Relaxed structures from a DFT study of Ta(CH3NCH2) adsorbed on Al-terminated Al3Ta(110)

They can include metastable forms and reference structures, such as a clean host or a free molecule. Learned potentials proposed many of the starting structures, and made any amorphous part.

A slab (Al66C2H5NTa19), relaxed in rev-vdW-DF2 with the first 48 atoms held:
93
Lattice="10.8783 0 0 -2.7196 12.8247 0 0 0 27.5" pbc="T T F"
Al 1.36 2.138 6
Al 4.079 2.138 6
Al 6.799 2.138 6
Al 9.518 2.138 6
Al -1.36 6.412 6
Al 1.36 6.412 6
Al 4.079 6.412 6
Al 6.799 6.412 6
Al -1.36 10.687 6
Al 1.36 10.687 6
Al 4.079 10.687 6
Al 6.799 10.687 6
Al 0 0 7.36
Ta 2.72 0 7.36
Al 5.439 0 7.36
Ta 8.159 0 7.36
Ta 0 4.275 7.36
Al 2.72 4.275 7.36
Ta 5.439 4.275 7.36
Al 8.159 4.275 7.36
Al 0 8.55 7.36
Ta 2.72 8.55 7.36
Al 5.439 8.55 7.36
Ta 8.159 8.55 7.36
Al 1.36 2.138 8.72
Al 4.079 2.138 8.72
Al 6.799 2.138 8.72
Al 9.518 2.138 8.72
Al -1.36 6.412 8.72
Al 1.36 6.412 8.72
Al 4.079 6.412 8.72
Al 6.799 6.412 8.72
Al -1.36 10.687 8.72
Al 1.36 10.687 8.72
Al 4.079 10.687 8.72
Al 6.799 10.687 8.72
Ta 0 0 10.079
Al 2.72 0 10.079
Ta 5.439 0 10.079
Al 8.159 0 10.079
Al 0 4.275 10.079
Ta 2.72 4.275 10.079
Al 5.439 4.275 10.079
Ta 8.159 4.275 10.079
Ta 0 8.55 10.079
Al 2.72 8.55 10.079
Ta 5.439 8.55 10.079
Al 8.159 8.55 10.079
Al 1.352 2.146 11.413
Al 4.074 2.138 11.416
Al 6.793 2.135 11.415
Al 9.505 2.132 11.413
Al -1.358 6.423 11.416
Al 1.35 6.403 11.412
Al 4.084 6.393 11.419
Al 6.801 6.409 11.405
Al -1.356 10.689 11.415
Al 6.801 10.697 11.414
Al 1.355 10.695 11.465
Al 4.081 10.68 11.465
Ta 2.725 8.498 12.684
Ta 2.687 0.022 12.778
Ta -0.029 4.285 12.784
Ta 5.429 4.278 12.805
Ta 8.158 8.569 12.778
Ta 5.419 12.814 12.791
Al 5.446 8.541 12.938
Al 10.846 0.024 12.991
Al 2.716 4.322 12.994
Al 8.137 4.26 12.99
Al 2.702 12.805 12.984
Al 0.01 8.603 13.104
Al 6.8 6.416 14.032
Al 4.052 2.147 14.057
Al 6.776 2.134 14.057
Al 9.491 2.14 14.053
Al 1.334 2.153 14.052
Al 9.454 6.408 14.053
Al -1.415 10.726 14.067
Al 6.738 10.691 14.063
Al 1.217 6.277 14.184
Al 4.137 6.489 14.176
Al 3.978 10.611 14.218
Al 1.25 10.913 14.327
Ta 2.217 8.521 15.175
N 3.56 7.022 15.993
H 2.211 5.335 16.086
C 2.236 6.44 16.178
H 5.328 7.717 16.891
H 1.754 6.706 17.14
C 4.453 7.104 17.154
H 4.801 6.101 17.46
H 3.942 7.571 18.013

A slab (Al66C2H5NTa19), relaxed in rev-vdW-DF2 with the first 48 atoms held:
93
Lattice="10.8783 0 0 -2.7196 12.8247 0 0 0 27.5" pbc="T T F"
Al 1.36 2.138 6
Al 4.079 2.138 6
Al 6.799 2.138 6
Al 9.518 2.138 6
Al -1.36 6.412 6
Al 1.36 6.412 6
Al 4.079 6.412 6
Al 6.799 6.412 6
Al -1.36 10.687 6
Al 1.36 10.687 6
Al 4.079 10.687 6
Al 6.799 10.687 6
Al 0 0 7.36
Ta 2.72 0 7.36
Al 5.439 0 7.36
Ta 8.159 0 7.36
Ta 0 4.275 7.36
Al 2.72 4.275 7.36
Ta 5.439 4.275 7.36
Al 8.159 4.275 7.36
Al 0 8.55 7.36
Ta 2.72 8.55 7.36
Al 5.439 8.55 7.36
Ta 8.159 8.55 7.36
Al 1.36 2.138 8.72
Al 4.079 2.138 8.72
Al 6.799 2.138 8.72
Al 9.518 2.138 8.72
Al -1.36 6.412 8.72
Al 1.36 6.412 8.72
Al 4.079 6.412 8.72
Al 6.799 6.412 8.72
Al -1.36 10.687 8.72
Al 1.36 10.687 8.72
Al 4.079 10.687 8.72
Al 6.799 10.687 8.72
Ta 0 0 10.079
Al 2.72 0 10.079
Ta 5.439 0 10.079
Al 8.159 0 10.079
Al 0 4.275 10.079
Ta 2.72 4.275 10.079
Al 5.439 4.275 10.079
Ta 8.159 4.275 10.079
Ta 0 8.55 10.079
Al 2.72 8.55 10.079
Ta 5.439 8.55 10.079
Al 8.159 8.55 10.079
Al 1.36 2.14 11.44
Al 6.795 2.138 11.41
Al 9.518 2.144 11.409
Al -1.352 6.418 11.419
Al 1.363 6.411 11.415
Al 4.087 6.405 11.41
Al 6.806 6.413 11.415
Al -1.366 10.674 11.436
Al 1.366 10.688 11.438
Al 4.077 10.692 11.405
Al 6.795 10.681 11.399
Al 4.079 2.142 11.475
Ta -0.033 12.799 12.691
Ta 8.153 0.006 12.785
Ta 0.018 4.265 12.801
Ta 5.467 4.279 12.776
Ta 2.737 8.541 12.779
Ta 8.163 8.57 12.806
Al 8.146 12.807 12.926
Al 2.742 4.26 12.982
Al 8.181 4.293 12.992
Al 5.445 8.534 12.988
Al 0.012 8.587 13.03
Al 5.406 0.042 13.054
Al 9.548 2.141 14.048
Al 4.096 10.682 14.049
Al 6.774 10.679 14.025
Al 6.836 2.165 14.061
Al -1.339 6.419 14.064
Al 1.378 6.411 14.053
Al 4.104 6.408 14.052
Al 6.82 6.42 14.053
Al 1.436 2.107 14.171
Al 1.44 10.601 14.175
Al -1.361 10.695 14.237
Al 4.159 2.306 14.321
Ta 2.971 0.013 15.251
H 0.036 0.037 15.98
N -1.137 11.354 16.068
C -1.666 12.659 16.344
H -0.22 9.623 16.847
C -0.868 10.446 17.186
H 1.184 0.152 17.393
H -1.811 10.023 17.575
H -0.36 10.969 18.014

A slab (Al66C2H5NTa19), relaxed in rev-vdW-DF2 with the first 48 atoms held:
93
Lattice="10.8783 0 0 -2.7196 12.8247 0 0 0 27.5" pbc="T T F"
Al 1.36 2.138 6
Al 4.079 2.138 6
Al 6.799 2.138 6
Al 9.518 2.138 6
Al -1.36 6.412 6
Al 1.36 6.412 6
Al 4.079 6.412 6
Al 6.799 6.412 6
Al -1.36 10.687 6
Al 1.36 10.687 6
Al 4.079 10.687 6
Al 6.799 10.687 6
Al 0 0 7.36
Ta 2.72 0 7.36
Al 5.439 0 7.36
Ta 8.159 0 7.36
Ta 0 4.275 7.36
Al 2.72 4.275 7.36
Ta 5.439 4.275 7.36
Al 8.159 4.275 7.36
Al 0 8.55 7.36
Ta 2.72 8.55 7.36
Al 5.439 8.55 7.36
Ta 8.159 8.55 7.36
Al 1.36 2.138 8.72
Al 4.079 2.138 8.72
Al 6.799 2.138 8.72
Al 9.518 2.138 8.72
Al -1.36 6.412 8.72
Al 1.36 6.412 8.72
Al 4.079 6.412 8.72
Al 6.799 6.412 8.72
Al -1.36 10.687 8.72
Al 1.36 10.687 8.72
Al 4.079 10.687 8.72
Al 6.799 10.687 8.72
Ta 0 0 10.079
Al 2.72 0 10.079
Ta 5.439 0 10.079
Al 8.159 0 10.079
Al 0 4.275 10.079
Ta 2.72 4.275 10.079
Al 5.439 4.275 10.079
Ta 8.159 4.275 10.079
Ta 0 8.55 10.079
Al 2.72 8.55 10.079
Ta 5.439 8.55 10.079
Al 8.159 8.55 10.079
Al 1.367 2.134 11.413
Al 4.09 2.145 11.413
Al 6.807 2.142 11.418
Al 9.526 2.134 11.417
Al 1.353 6.415 11.412
Al 4.073 6.406 11.414
Al 6.794 6.407 11.42
Al 1.357 10.682 11.406
Al 4.076 10.695 11.39
Al 6.791 10.694 11.449
Al -1.357 6.409 11.474
Al -1.355 10.682 11.456
Ta 8.109 8.556 12.672
Ta 2.749 0.004 12.775
Ta 0.029 4.267 12.781
Ta 5.46 4.292 12.803
Ta 2.71 8.554 12.784
Ta 5.448 12.804 12.815
Al 5.417 8.57 12.909
Al 5.45 0.03 12.981
Al 2.744 4.268 12.996
Al 8.185 4.285 12.996
Al -2.702 12.785 13.031
Al -0.048 8.537 13.062
Al 1.383 2.136 14.048
Al 1.387 10.698 14.047
Al 4.072 10.71 14.005
Al 4.104 2.143 14.055
Al 6.829 2.133 14.062
Al 9.547 2.132 14.061
Al 1.404 6.397 14.06
Al 4.113 6.422 14.059
Al 6.882 6.455 14.093
Al -1.27 6.244 14.341
Al 6.874 10.61 14.26
Al -1.257 10.83 14.251
Ta 8.528 8.563 15.269
H 5.506 9.684 16.102
C 6.601 9.787 16.267
N 7.143 8.502 16.658
H 6.781 10.594 16.998
H 5.351 7.552 17.231
C 6.388 7.698 17.59
H 6.865 6.716 17.712
H 6.333 8.196 18.575

A slab (Al66C2H5NTa19), relaxed in rev-vdW-DF2 with the first 48 atoms held:
93
Lattice="10.8783 0 0 -2.7196 12.8247 0 0 0 27.5" pbc="T T F"
Al 1.36 2.138 6
Al 4.079 2.138 6
Al 6.799 2.138 6
Al 9.518 2.138 6
Al -1.36 6.412 6
Al 1.36 6.412 6
Al 4.079 6.412 6
Al 6.799 6.412 6
Al -1.36 10.687 6
Al 1.36 10.687 6
Al 4.079 10.687 6
Al 6.799 10.687 6
Al 0 0 7.36
Ta 2.72 0 7.36
Al 5.439 0 7.36
Ta 8.159 0 7.36
Ta 0 4.275 7.36
Al 2.72 4.275 7.36
Ta 5.439 4.275 7.36
Al 8.159 4.275 7.36
Al 0 8.55 7.36
Ta 2.72 8.55 7.36
Al 5.439 8.55 7.36
Ta 8.159 8.55 7.36
Al 1.36 2.138 8.72
Al 4.079 2.138 8.72
Al 6.799 2.138 8.72
Al 9.518 2.138 8.72
Al -1.36 6.412 8.72
Al 1.36 6.412 8.72
Al 4.079 6.412 8.72
Al 6.799 6.412 8.72
Al -1.36 10.687 8.72
Al 1.36 10.687 8.72
Al 4.079 10.687 8.72
Al 6.799 10.687 8.72
Ta 0 0 10.079
Al 2.72 0 10.079
Ta 5.439 0 10.079
Al 8.159 0 10.079
Al 0 4.275 10.079
Ta 2.72 4.275 10.079
Al 5.439 4.275 10.079
Ta 8.159 4.275 10.079
Ta 0 8.55 10.079
Al 2.72 8.55 10.079
Ta 5.439 8.55 10.079
Al 8.159 8.55 10.079
Al 1.363 2.139 11.411
Al 4.086 2.141 11.415
Al 6.802 2.134 11.417
Al 9.517 2.137 11.415
Al -1.358 6.418 11.408
Al 1.361 6.42 11.402
Al 4.07 6.39 11.444
Al 6.809 6.393 11.44
Al -1.361 10.687 11.406
Al 1.359 10.681 11.413
Al 6.805 10.698 11.441
Al 4.076 10.702 11.456
Al 5.436 8.52 12.7
Ta 2.723 0.009 12.794
Ta 8.168 0.01 12.781
Ta 0.008 4.272 12.791
Ta 5.444 4.269 12.789
Ta 2.716 8.546 12.795
Ta 8.159 8.556 12.803
Al 2.731 4.293 13.023
Al 8.16 4.293 13.013
Al 0 8.559 13.02
Al 2.735 12.799 13.025
Al 8.155 12.815 13.008
Al 1.362 2.14 14.047
Al 9.514 2.137 14.048
Al -1.341 6.418 14.039
Al 1.344 6.426 14.018
Al -1.338 10.698 14.038
Al 1.36 10.682 14.047
Al 4.091 2.144 14.051
Al 6.806 2.141 14.053
Al 6.798 6.423 14.141
Al 6.772 10.68 14.144
Al 4.106 6.422 14.246
Al 4.12 10.612 14.193
Ta 5.453 8.463 15.321
C 4.091 6.886 16.458
H 2.996 6.981 16.579
H 4.441 5.893 16.796
N 4.796 7.991 17.078
C 4.627 8.254 18.486
H 3.561 8.419 18.724
H 5.196 9.151 18.768
H 4.981 7.4 19.091
